Relaxed surfaces of AuSeTl (Cmcm)

Miller indices refer to the conventional cell with roughly a = 6.1 Å, b = 7.8 Å, c = 7.0 Å. A slab's termination, or an adsorbate's site, needn't be the most stable one. Unless it was free, the lattice is the bulk crystal's, which may come from another functional.

A (110) slab with S added as an adsorbate (Au8SSe8Tl8), relaxed in r2SCAN with the first 12 atoms held:
25
Lattice="5.0587 7.0295 0 -5.0587 7.0295 0 0 0 22.7573" pbc="T T F"
Tl -2.947 8.787 6.24
Tl 2.112 8.787 6.24
Se 1.234 5.272 6.461
Se 1.234 12.302 6.461
Au -0.003 3.532 7.626
Au -0.003 7.012 7.626
Au -0.003 10.562 7.626
Au -0.003 14.042 7.626
Se -1.268 8.787 8.753
Se 3.79 8.787 8.753
Tl -2.115 5.272 9.113
Tl 2.944 5.272 9.113
Tl 1.383 8.806 11.037
Tl -3.744 8.807 11.354
Se 0.395 5.128 11.485
Se 0.391 12.495 11.478
Au -0.997 3.48 12.668
Au 4.062 7.115 12.662
Au -0.396 6.988 12.849
Au -0.39 10.636 12.849
Se 2.796 8.811 13.861
Tl 2.081 4.884 14.086
Tl -2.981 5.704 14.078
S -3.28 8.822 14.288
Se -1.034 8.813 14.337

A (110) slab with S added as an adsorbate (Au8SSe8Tl8), relaxed in HSE06+D4 with the first 12 atoms held:
25
Lattice="5.0587 7.0295 0 -5.0587 7.0295 0 0 0 22.7573" pbc="T T F"
Tl -2.947 8.787 6.24
Tl 2.112 8.787 6.24
Se 1.234 5.272 6.461
Se 1.234 12.302 6.461
Au -0.003 3.532 7.626
Au -0.003 7.012 7.626
Au -0.003 10.562 7.626
Au -0.003 14.042 7.626
Se -1.268 8.787 8.753
Se 3.79 8.787 8.753
Tl -2.115 5.272 9.113
Tl 2.944 5.272 9.113
Tl 1.341 8.809 10.932
Tl -3.683 8.809 11.295
Se 0.376 5.105 11.565
Se 0.375 12.517 11.562
Au -1.049 3.459 12.688
Au 4.009 7.132 12.687
Au -0.507 6.964 12.846
Au -0.508 10.659 12.845
Se 2.693 8.81 13.84
Tl 1.946 4.883 14.218
Tl -3.112 5.708 14.215
S -3.395 8.811 14.247
Se -1.167 8.812 14.282
